Relaxed surfaces of Sr5Al6O14 (Cmc21)

Miller indices refer to the conventional cell with roughly a = 11.5 Å, b = 11.2 Å, c = 10.8 Å. A slab's termination, or an adsorbate's site, needn't be the most stable one. Unless it was free, the lattice is the bulk crystal's, which may come from another functional.

A (111) slab (24 Al, 56 O and 20 Sr atoms), relaxed in r2SCAN with the first 40 atoms held:
100
Lattice="8.0336 0 0 0.2563 13.4221 0 0 0 28.5622" pbc="T T F"
O 5.344 7.204 12.013
O 2.358 13.157 12.084
Al 0.984 12.022 12.152
Sr 5.888 1.4 12.328
O 6.263 10.198 12.254
O 1.687 10.428 12.488
O 5.01 12.668 12.484
Al 1.314 5.36 12.616
Sr 7.648 8.226 12.566
Sr 1.113 1.921 12.728
Al 6.207 11.608 13.235
O 3.639 2.324 13.345
Al 6.537 4.438 13.32
O 7.726 12.548 13.259
O 7.829 5.649 13.51
O 7.181 2.856 13.808
O 2.511 4.941 13.846
Sr 3.961 6.9 13.95
O 3.687 9.324 14.134
Al 2.071 10.095 14.231
Sr 3.561 13.326 14.333
Al 3.67 3.708 14.419
O 5.163 4.696 14.428
O 0.901 8.895 14.724
O 5.616 11.325 14.897
O 6.203 8.389 15.219
O 2.177 11.555 15.175
Al 5.003 9.695 15.268
O 1.062 1.543 15.4
Al 7.513 2.425 15.516
O 6.363 1.213 16.026
Sr 1.377 5.403 15.955
Al 7.786 8.751 16.031
Sr 7.907 12.375 15.997
O 3.039 3.465 16.076
Sr 6.151 5.935 16.341
O 7.633 3.875 16.472
O 3.578 0.769 16.604
Al 2.262 1.961 16.638
O 3.626 6.641 16.551
O 3.912 1.284 7.564
Sr 3.909 3.977 7.86
O 1.294 0.076 8.661
Al 2.562 1.222 8.682
Al 5.158 1.171 8.804
O 6.585 13.31 8.923
O 2.156 2.9 8.95
O 1.305 6.298 8.963
O 5.558 2.854 9.082
Al 7.92 7.215 9.223
Sr 1.877 10.398 9.247
O 7.796 8.904 9.361
O 6.674 6.118 9.609
Al 7.917 0.093 9.69
Sr 7.871 3.708 9.689
O 3.061 8.432 9.734
Sr 6.305 10.862 9.808
O 3.892 5.591 10
Al 2.577 6.815 10.09
O 3.851 0.854 10.155
O 3.907 11.346 10.212
O 0.321 11.934 10.519
O 7.758 1.412 10.826
Al 5.441 5.923 10.838
Sr 3.533 3.383 10.992
Al 3.804 12.793 11.136
O 1.248 3.991 11.591
O 5.846 4.369 11.701
Sr 3.993 9.349 11.705
O 1.858 6.825 11.786
O 8.059 7.229 16.938
O 4.286 9.536 16.902
O 7.682 10.103 17.134
Sr 3.508 11.847 17.182
Al 5.164 1.173 17.35
Al 3.648 8.026 17.635
O 1.461 12.762 18.042
O 1.709 2.263 18.258
Sr 3.56 4.575 18.276
O 5.135 2.564 18.404
O 2.145 8.264 18.509
O 5.623 13.148 18.472
O 1.315 5.416 18.596
Al 0.832 7.1 18.555
Sr 7.65 3.484 18.834
O 4.925 7.61 18.82
Sr 5.969 9.948 18.909
Al 1.372 0.718 19.104
Sr 1.344 10.539 19.198
Al 6.104 6.683 19.617
O 3.837 11.212 19.558
O 5.762 5.026 19.697
O 7.58 7.532 19.717
O 7.806 1.036 19.824
Al 6.948 13.099 19.893
O 7.423 11.464 20.04
Al 4.343 12.793 19.971
O 2.841 0.594 20.107
Sr 4.609 2.22 20.634
O 5.343 0.045 21.012

A (110) slab (24 Al, 56 O and 20 Sr atoms), relaxed in r2SCAN with the first 44 atoms held:
100
Lattice="8.0336 0 0 0 10.7554 0 0 0 31.5765" pbc="T T F"
Sr 7.907 0.026 11.907
O 3.687 7.223 12.24
Al 5.003 8.198 12.926
O 0.901 7.232 12.969
Sr 3.466 0.449 13.263
O 1.259 1.421 13.337
O 5.834 1.745 13.287
Al 1.314 3.138 13.395
Sr 3.961 5.17 13.542
O 6.203 7.122 13.668
O 7.829 3.905 13.938
Al 7.786 7.899 14.102
O 7.665 9.633 14.204
O 4.226 9.068 14.276
Al 6.537 2.821 14.51
O 2.511 3.538 14.63
O 5.163 3.69 15.244
Sr 1.113 0.449 15.541
Sr 5.888 10.548 15.532
O 0.084 7.223 15.73
Al 3.594 8.27 15.749
O 3.639 1.141 15.795
O 7.181 1.845 15.847
Al 3.67 2.893 15.828
O 3.626 6.519 15.781
Sr 1.377 5.17 16.045
Sr 6.151 5.827 16.035
O 2.102 9.068 16.333
O 4.754 8.916 16.946
Al 0.728 8.198 17.067
O 3.039 3.69 17.301
O 7.633 4.255 17.372
Al 7.513 2.521 17.474
O 7.47 9.283 17.639
O 1.062 1.745 17.909
Sr 3.304 10.548 18.034
O 6.006 6.798 18.239
Al 5.951 8.515 18.182
Sr 3.799 5.827 18.314
O 1.431 7.122 18.29
O 6.363 1.854 18.608
Al 2.262 2.821 18.651
O 3.578 1.845 19.337
Sr 7.392 5.404 19.669
Sr 1.842 5.036 7.738
O 3.932 6.476 7.775
O 0.346 6.869 7.79
Sr 6.39 5.775 7.986
Al 3.633 8.091 8.185
O 2.202 9.019 8.157
O 7.797 3.841 8.524
Al 0.87 8.078 8.934
O 4.842 8.987 8.994
O 3.089 3.867 9.299
Al 7.894 2.508 9.558
O 7.745 9.141 9.725
Sr 3.106 10.657 9.802
O 1.34 1.74 9.994
O 6.212 6.771 10.147
Al 6.152 8.538 10.126
O 1.837 7.204 10.207
Sr 4.011 5.764 10.327
O 6.666 1.944 10.579
Al 2.552 2.907 10.614
O 3.844 1.859 11.258
Al 5.442 2.518 11.694
O 5.678 9.249 11.696
O 5.378 4.252 11.84
Sr 7.562 5.534 11.794
Al 2.089 7.929 11.833
O 2.195 9.67 11.765
O 1.839 3.932 11.9
Al 5.176 2.552 19.743
O 5.426 9.31 19.677
O 1.887 9.63 19.736
Sr 7.736 0.156 19.783
O 5.07 4.292 19.812
O 1.587 3.871 19.88
Al 1.823 7.896 19.883
O 3.421 7.237 20.319
O 0.599 7.322 20.997
Al 4.712 8.285 20.962
Sr 3.254 0.387 21.25
O 1.052 1.393 21.43
O 5.428 1.827 21.37
Al 1.113 3.16 21.45
O 5.925 7.118 21.583
Sr 4.159 5.28 21.775
O 7.553 3.763 21.851
Al 7.404 7.886 22.018
O 4.176 9.245 22.277
Al 6.395 2.7 22.642
O 2.423 3.609 22.583
O 7.501 9.218 23.052
Al 3.632 2.714 23.391
O 5.063 3.641 23.419
Sr 0.875 0.398 23.59
O 3.333 1.098 23.802
O 6.919 1.492 23.787
Sr 5.423 10.414 23.839

A (001) slab (24 Al, 56 O and 20 Sr atoms), relaxed in r2SCAN with the first 38 atoms held:
100
Lattice="8.0336 0 0 0.5125 16.0591 0 0 0 26.1554" pbc="T T F"
O 5.267 2.857 11.212
O 5.523 10.886 11.212
O 2.614 3.47 11.363
O 4.738 5.527 11.363
O 2.87 11.5 11.363
O 4.994 13.557 11.363
O 5.872 0.12 11.578
O 7.982 2.164 11.578
O 6.128 8.15 11.578
O 8.239 10.194 11.578
O 2.433 0.035 11.929
O 8.178 5.599 11.929
O 2.689 8.064 11.929
O 8.434 13.629 11.929
Sr 3.817 1.769 12.844
Sr 6.4 4.271 12.844
Sr 4.073 9.798 12.844
Sr 6.656 12.301 12.844
Sr 0.386 7.896 13.078
Sr 0.642 15.925 13.078
Sr 1.626 4.262 13.501
Sr 3.978 6.54 13.501
Sr 1.882 12.291 13.501
Sr 4.235 14.57 13.501
O 4.152 4.008 14.193
O 4.408 12.037 14.193
O 1.771 6.466 14.472
O 2.027 14.495 14.472
O 1.575 1.894 14.796
O 6.346 6.516 14.796
O 1.831 9.924 14.796
O 6.602 14.546 14.796
O 4.09 0.466 14.896
O 6.876 1.195 14.906
O 7.693 3.956 14.896
O 4.347 8.496 14.896
O 7.132 9.225 14.906
O 7.95 11.986 14.896
Sr 4.05 1.589 8.343
Sr 8.214 8.083 8.343
Sr 6.766 12.215 8.34
Sr 6.548 3.892 8.361
Sr 4.296 9.722 8.423
O 4.258 3.955 8.843
O 4.494 11.939 8.867
O 6.37 1.692 9.009
O 6.697 9.657 9.02
O 6.883 6.281 9.427
O 2.057 9.393 9.436
O 1.986 1.448 9.5
O 0.535 4.02 9.518
O 4.267 7.65 9.513
O 0.746 12.037 9.5
O 7.029 14.143 9.521
O 4.503 15.652 9.515
O 1.534 6.714 9.593
O 1.84 14.681 9.601
Al 0.365 5.593 10.239
Al 2.675 7.842 10.244
Al 0.599 13.709 10.203
Al 2.869 15.893 10.193
Al 1.251 2.698 10.453
Al 5.529 6.865 10.465
Al 1.478 10.792 10.461
Al 5.768 14.924 10.453
Al 4.095 4.045 10.562
Al 4.341 12.134 10.583
Al 6.463 1.609 10.747
Al 6.705 9.676 10.817
Al 5.709 0.082 15.494
Al 8.022 2.338 15.495
Al 5.99 8.115 15.569
Al 8.277 10.331 15.568
Al 2.786 1.204 15.905
Al 6.998 5.3 15.927
Al 3.054 9.191 15.903
Al 7.263 13.28 15.904
Al 4.174 4.004 15.979
Al 4.422 11.978 15.965
Al 1.786 6.478 16.194
Al 2.057 14.388 16.158
O 3.007 5.223 16.606
O 3.2 13.162 16.664
O 3.423 2.582 16.785
O 5.615 4.63 16.788
O 3.739 10.571 16.768
O 5.82 12.744 16.765
O 0.362 5.725 16.93
O 2.515 7.886 16.958
O 0.529 13.973 16.96
O 2.677 15.89 16.955
O 0.183 2.261 17.234
O 6.222 15.998 17.245
O 5.947 7.902 17.255
O 0.381 10.526 17.258
Sr 1.578 3.889 17.896
Sr 4.692 14.526 17.892
Sr 7.855 0.17 17.965
Sr 4.471 6.59 17.994
Sr 1.997 11.552 18.086

A (112) slab (36 Al, 84 O and 30 Sr atoms), relaxed in r2SCAN with the first 78 atoms held:
150
Lattice="8.0336 0 0 0.5125 19.3281 0 0 0 30.449" pbc="T T F"
Al 4.107 13.956 11.92
Al 3.927 4.226 11.964
O 6.519 11.068 12.083
O 1.318 1.858 12.168
O 8.178 15.997 12.192
O 5.419 5.155 12.301
O 1.944 11.206 12.38
O 6.62 1.339 12.648
Al 7.769 2.652 12.572
Sr 4.217 7.393 12.585
Al 1.24 12.821 12.594
O 2.614 13.914 12.908
O 3.834 0.728 13.046
Sr 3.978 17.654 12.975
O 5.267 13.32 13.123
O 3.295 3.446 13.446
Al 2.518 1.841 13.475
Al 6.464 12.07 13.478
O 3.943 9.617 13.565
Sr 6.4 15.403 13.692
Al 5.45 0.785 13.821
O 7.982 12.949 13.813
O 1.771 18.133 13.823
Al 2.327 10.312 13.914
O 7.89 3.701 13.956
Sr 1.633 5.313 13.977
O 1.158 9.016 13.979
O 6.346 18.355 14.065
Sr 1.626 15.761 14.243
O 6.459 8.374 14.277
Sr 6.408 5.687 14.518
Al 5.259 9.59 14.758
O 3.882 6.283 14.951
O 5.872 11.25 14.95
O 4.152 15.935 14.959
O 1.905 1.386 15.084
Sr 3.817 13.324 15.084
Al 8.042 8.445 15.163
O 5.344 1.653 15.327
O 2.433 11.374 15.289
Al 1.826 19.041 15.282
O 0.34 6.717 15.507
O 7.693 16.284 15.572
Al 7.049 17.938 15.639
Sr 4.055 3.793 15.786
Sr 7.648 2.432 16.188
O 4.482 8.952 16.231
O 8.341 19.016 16.222
Sr 8.163 11.874 16.337
O 3.023 18.237 16.302
Al 3.851 7.284 16.388
Al 4.183 16.883 16.432
O 6.263 4.396 16.551
O 1.575 14.515 16.636
O 7.921 9.326 16.661
O 1.687 4.534 16.848
O 5.676 17.812 16.77
Al 8.025 15.308 17.04
Sr 3.961 0.721 17.053
Al 0.984 6.149 17.062
O 6.876 13.995 17.117
O 2.358 7.243 17.376
Sr 3.722 10.983 17.443
O 4.09 13.384 17.514
O 5.01 6.648 17.591
Al 6.207 5.399 17.946
Al 2.774 14.497 17.943
O 3.552 16.102 17.914
O 3.687 2.945 18.033
Sr 6.144 8.732 18.16
O 7.726 6.277 18.281
O 1.515 11.461 18.292
Al 5.706 13.442 18.29
O 0.901 2.345 18.447
Al 2.071 3.64 18.382
O 8.146 16.357 18.424
Sr 1.89 17.97 18.445
O 6.09 11.684 18.533
O 1.573 8.798 7.739
Al 8.22 9.642 8.232
O 8.144 11.307 8.589
Sr 3.987 5.245 8.731
O 4.163 7.584 8.682
O 6.971 8.665 8.786
Al 2.799 8.674 8.982
O 4.419 16.645 9.067
O 3.25 10.338 9.239
Sr 2.203 12.441 9.179
O 1.7 5.281 9.354
Al 5.734 7.705 9.495
O 6.081 5.939 9.689
O 1.691 15.664 9.734
Sr 6.581 12.615 9.909
O 6.82 15.142 9.925
Al 2.935 16.806 9.863
Sr 1.417 3.096 9.978
Al 5.627 16.374 10.305
O 3.821 3.216 10.52
O 2.053 8.024 10.539
O 4.179 12.941 10.54
Sr 4.223 0.565 10.632
Al 1.562 6.341 10.727
Al 8.391 15.117 10.709
O 2.741 18.261 10.782
O 0.636 13.372 11.017
O 6.059 17.966 10.968
O 7.46 3.61 11.102
Al 6.795 5.251 11.131
O 5.574 8.407 11.084
Sr 4.254 10.55 11.309
Sr 7.866 9.055 11.716
O 4.611 15.651 11.705
O 2.765 5.572 11.839
O 8.115 6.289 11.763
Sr 8.34 18.453 11.875
Sr 1.318 9.126 18.589
O 6.196 1.675 18.663
Sr 6.599 18.362 18.884
Al 4.988 2.845 19.297
O 5.614 4.575 19.431
O 4.157 18.78 19.364
Sr 3.642 6.447 19.535
Al 7.762 1.739 19.558
O 3.888 9.151 19.637
O 2.199 14.089 19.561
O 2.053 4.791 19.696
Al 1.68 12.387 19.78
O 5.607 14.364 19.774
O 7.511 9.562 19.915
O 7.962 0.055 20.121
Al 6.994 11.202 20.059
Sr 4.04 16.394 20.34
Sr 8.099 15.086 20.442
Sr 7.931 4.961 20.523
O 8.12 12.481 20.548
Al 4.185 10.519 20.61
O 4.43 1.968 20.761
O 3.02 11.753 20.798
Al 3.632 0.369 20.879
O 1.749 16.962 20.895
O 7.521 2.754 20.963
O 5.633 11.157 21.275
Al 1.327 18.549 21.496
Sr 4.961 13.388 21.679
O 5.457 18.727 21.734
O 2.194 0.207 21.82
O 6.166 15.956 22.067
Sr 6.302 1.397 22.292
Al 6.565 17.573 22.341
O 8.002 18.441 22.699
